Relaxed point defects in Nb2O5 (C2/c)

Each is one defect in a periodic cell, named by the atoms that it adds and removes. Nearby atoms may have rearranged, and its site needn't be the most stable one. Unless it was free, the lattice is the bulk crystal's, which may come from another functional.

One interstitial Li atom (LiNb48O120, charge +1), loosely relaxed in r2SCAN:
169
Lattice="-12.7945 0 -0.0584 -3.5446 7.3395 -10.8159 -3.5446 -7.3395 -10.8159" pbc="T T T"
O -17.421 -0.387 -20.997
O -7.44 0.47 -20.276
O -10.244 -0.363 -19.632
O -12.768 0.272 -19.149
O -15.62 -0.278 -18.789
O -11.739 -2.089 -18.258
O -18.141 0.367 -18.285
Nb -9.937 -1.191 -17.578
Nb -6.374 -1.189 -17.575
O -8.153 -0.456 -17.583
Nb -16.321 1.268 -17.615
Nb -12.753 1.263 -17.619
O -14.54 1.993 -17.617
O -17.362 -2.082 -16.965
O -17.354 2.806 -16.968
O -10.959 0.357 -16.94
O -13.488 -0.28 -16.456
O -7.101 -2.729 -16.424
O -7.08 2.166 -16.422
O -16.322 0.278 -16.083
O -9.929 2.72 -16.064
O -9.937 -2.171 -16.043
O -12.465 -2.808 -15.559
O -12.449 2.079 -15.573
O -6.06 -0.363 -15.536
O -8.883 -4.443 -14.885
Nb -10.67 -3.712 -14.881
Nb -7.105 -3.712 -14.89
O -15.27 -1.997 -14.898
Nb -17.049 -1.258 -14.925
Nb -13.485 -1.259 -14.922
O -8.866 0.452 -14.888
Nb -10.652 1.175 -14.893
Nb -7.081 1.181 -14.887
O -15.259 2.896 -14.923
Nb -17.044 3.621 -14.912
Nb -13.473 3.622 -14.932
O -11.673 4.531 -14.252
O -5.286 -2.809 -14.219
O -11.681 -0.365 -14.238
O -5.275 2.08 -14.211
O -14.197 0.284 -13.757
O -14.199 5.164 -13.77
O -14.22 -4.628 -13.742
O -7.805 -2.172 -13.718
O -7.796 2.723 -13.723
O -17.048 -5.172 -13.394
O -17.043 -0.284 -13.385
O -10.642 2.17 -13.366
O -17.038 4.615 -13.383
O -10.662 -2.724 -13.348
O -13.189 -2.088 -12.864
O -13.16 2.816 -12.879
O -6.788 -4.54 -12.843
O -6.771 0.361 -12.837
O -6.766 5.255 -12.838
Nb -11.375 -6.087 -12.195
Nb -7.809 -6.09 -12.184
O -9.592 -5.354 -12.186
Nb -14.168 -3.634 -12.227
Nb -5.018 -3.625 -12.223
Nb -11.372 -1.175 -12.192
Nb -7.798 -1.174 -12.19
O -9.587 -0.452 -12.184
Nb -14.184 1.285 -12.233
Nb -4.965 1.264 -12.165
O -15.976 1.993 -12.226
Nb -11.354 3.718 -12.208
Nb -7.786 3.711 -12.191
O -9.571 4.443 -12.197
Nb -14.192 6.141 -12.235
Nb -4.964 6.159 -12.164
O -15.999 -2.962 -12.131
O -12.383 5.253 -11.551
O -12.42 -4.538 -11.535
O -5.99 -2.08 -11.525
O -12.393 0.368 -11.547
O -5.985 2.806 -11.514
O -14.915 -0.266 -11.068
O -14.908 4.608 -11.06
O -14.943 -5.141 -10.967
O -8.516 -2.721 -11.027
O -8.509 2.168 -11.025
O -8.513 7.052 -11.02
O -11.364 -7.069 -10.661
O -11.402 -2.169 -10.661
O -11.35 2.733 -10.669
O -4.951 -4.578 -10.631
O -4.951 0.273 -10.632
O -4.961 5.177 -10.631
O -13.879 2.087 -10.176
O -7.482 -5.253 -10.147
O -13.951 -2.808 -10.137
O -7.478 -0.363 -10.142
O -7.479 4.528 -10.141
Li -3.344 -3.763 -9.933
Nb -14.876 -6.235 -9.484
Nb -5.701 -6.169 -9.477
O -10.307 -4.426 -9.498
Nb -12.096 -3.709 -9.49
Nb -8.513 -3.708 -9.496
Nb -5.679 -1.254 -9.468
Nb -14.869 -1.176 -9.503
O -10.289 0.457 -9.498
Nb -12.062 1.206 -9.507
Nb -8.5 1.184 -9.492
O -3.893 2.903 -9.465
Nb -14.903 3.627 -9.524
Nb -5.678 3.628 -9.466
O -10.284 5.327 -9.494
Nb -12.063 6.055 -9.496
Nb -8.502 6.063 -9.487
O -3.869 -1.999 -9.449
O -13.105 -5.26 -8.839
O -6.696 -2.799 -8.83
O -13.095 -0.35 -8.845
O -6.702 2.086 -8.816
O -13.1 4.53 -8.848
O -2.843 -4.594 -8.317
O -9.224 -2.169 -8.336
O -2.847 0.302 -8.295
O -9.226 2.721 -8.324
O -2.826 5.177 -8.301
O -5.672 -5.163 -7.957
O -12.084 -2.718 -7.962
O -12.068 2.178 -7.967
O -5.668 -0.274 -7.937
O -5.673 4.616 -7.934
O -8.19 -4.532 -7.455
O -14.598 -2.077 -7.451
O -14.596 2.811 -7.47
O -8.192 0.36 -7.446
Nb -6.392 -3.628 -6.775
O -4.597 -2.908 -6.769
Nb -12.788 -1.181 -6.784
Nb -9.216 -1.182 -6.802
O -11.002 -0.455 -6.796
Nb -6.401 1.27 -6.767
O -4.613 2 -6.76
Nb -12.792 3.715 -6.794
Nb -9.223 3.711 -6.792
O -11.007 4.441 -6.793
Nb -2.81 -3.619 -6.745
Nb -2.829 1.286 -6.746
O -7.412 -2.085 -6.127
O -13.817 0.366 -6.15
O -7.423 2.809 -6.113
O -9.935 -2.73 -5.645
O -3.542 -0.275 -5.599
O -9.944 2.165 -5.628
O -12.779 -2.168 -5.255
O -12.789 2.723 -5.267
O -6.39 0.279 -5.239
O -8.91 -0.368 -4.753
O -2.51 -2.814 -4.716
O -2.522 2.089 -4.715
O -5.32 -1.995 -4.077
Nb -7.104 -1.268 -4.078
Nb -3.535 -1.267 -4.07
O -11.722 0.446 -4.103
Nb -13.506 1.173 -4.108
Nb -9.935 1.167 -4.105
O -1.736 -0.362 -3.395
O -8.148 2.085 -3.417
O -4.266 0.269 -2.903
O -7.107 -0.278 -2.543
O -9.632 0.355 -2.05
O -12.427 -0.457 -1.399
O -2.444 0.372 -0.7
